Relaxed surfaces of V (Im-3m)

Miller indices refer to the conventional cell with roughly a = 3.0 Å. A slab's termination, or an adsorbate's site, needn't be the most stable one. Unless it was free, the lattice is the bulk crystal's, which may come from another functional.

A (110) slab (V7), relaxed in r2SCAN:
7
Lattice="2.5827 0 0 -0.8609 2.435 0 0 0 27.2128" pbc="T T F"
V 0 0 7.412
V 0.861 1.218 9.392
V 0 0 11.502
V 0.861 1.218 13.606
V 0 0 15.711
V 0.861 1.218 17.821
V 0 0 19.801

A (100) slab (V10), relaxed in r2SCAN:
10
Lattice="2.9823 0 0 0 2.9823 0 0 0 27.9803" pbc="T T F"
V 0 0 7.453
V 1.491 1.491 8.746
V 0 0 10.235
V 1.491 1.491 11.762
V 0 0 13.239
V 1.491 1.491 14.741
V 0 0 16.218
V 1.491 1.491 17.745
V 0 0 19.235
V 1.491 1.491 20.528

A (310) slab (V16), relaxed in r2SCAN:
16
Lattice="2.9823 0 0 -1.4911 4.7154 0 0 0 28.7062" pbc="T T F"
V 0 0.149 7.511
V 0 2.938 8.22
V 1.491 0.937 9.162
V 1.491 3.757 10.069
V 0 1.872 11.071
V 0 4.698 12.01
V 1.491 2.819 12.932
V 0 0.952 13.869
V 0 3.763 14.838
V 1.491 1.896 15.774
V 0 0.017 16.696
V 0 2.843 17.635
V 1.491 0.959 18.637
V 1.491 3.779 19.544
V 0 1.777 20.486
V 0 4.567 21.195

A (211) slab (V13), relaxed in r2SCAN:
13
Lattice="2.5827 0 0 0 4.2176 0 0 0 29.1702" pbc="T T F"
V 2.418 0 7.483
V 0.836 2.109 8.53
V 1.682 0 9.693
V 2.561 2.109 10.961
V 0.883 0 12.135
V 1.725 2.109 13.367
V 0 0 14.585
V 0.857 2.109 15.803
V 1.699 0 17.035
V 0.022 2.109 18.209
V 0.901 0 19.477
V 1.747 2.109 20.64
V 0.165 0 21.687

A (321) slab (V19), relaxed in r2SCAN:
19
Lattice="2.5827 0 0 -0.8609 6.4425 0 0 0 28.9069" pbc="T T F"
V -0.848 6.432 7.527
V -0.022 4.233 8.11
V 0.83 1.89 8.907
V 0.874 6.014 9.703
V 1.713 3.685 10.434
V -0.008 1.402 11.294
V 0.013 5.53 12.04
V 0.865 3.23 12.86
V 1.729 0.921 13.655
V 1.722 5.062 14.453
V -0.007 2.76 15.251
V 0.857 0.451 16.047
V 0.847 4.594 16.867
V 1.729 2.279 17.613
V -0.852 6.439 18.473
V -0.013 4.11 19.204
V 0.892 1.792 20
V 0.883 5.891 20.797
V 1.709 3.691 21.38

A (411) slab (V22), relaxed in r2SCAN:
22
Lattice="4.2176 0 0 -2.1088 4.4734 0 0 0 29.3216" pbc="T T F"
V 0 0.436 7.562
V 2.109 2.253 8.126
V 0 4.175 8.706
V 0 1.626 9.423
V 2.109 3.604 10.039
V 2.109 1.087 10.819
V 0 3.022 11.499
V 0 0.493 12.222
V 2.109 2.483 12.886
V 2.109 0.016 13.606
V 0 1.998 14.304
V 2.109 3.966 15.018
V 2.109 1.475 15.716
V 0 3.481 16.435
V 0 0.998 17.1
V 2.109 2.942 17.823
V 2.109 0.404 18.503
V 0 2.361 19.283
V 2.109 4.338 19.899
V 2.109 1.789 20.616
V 0 3.712 21.195
V 0 1.055 21.76
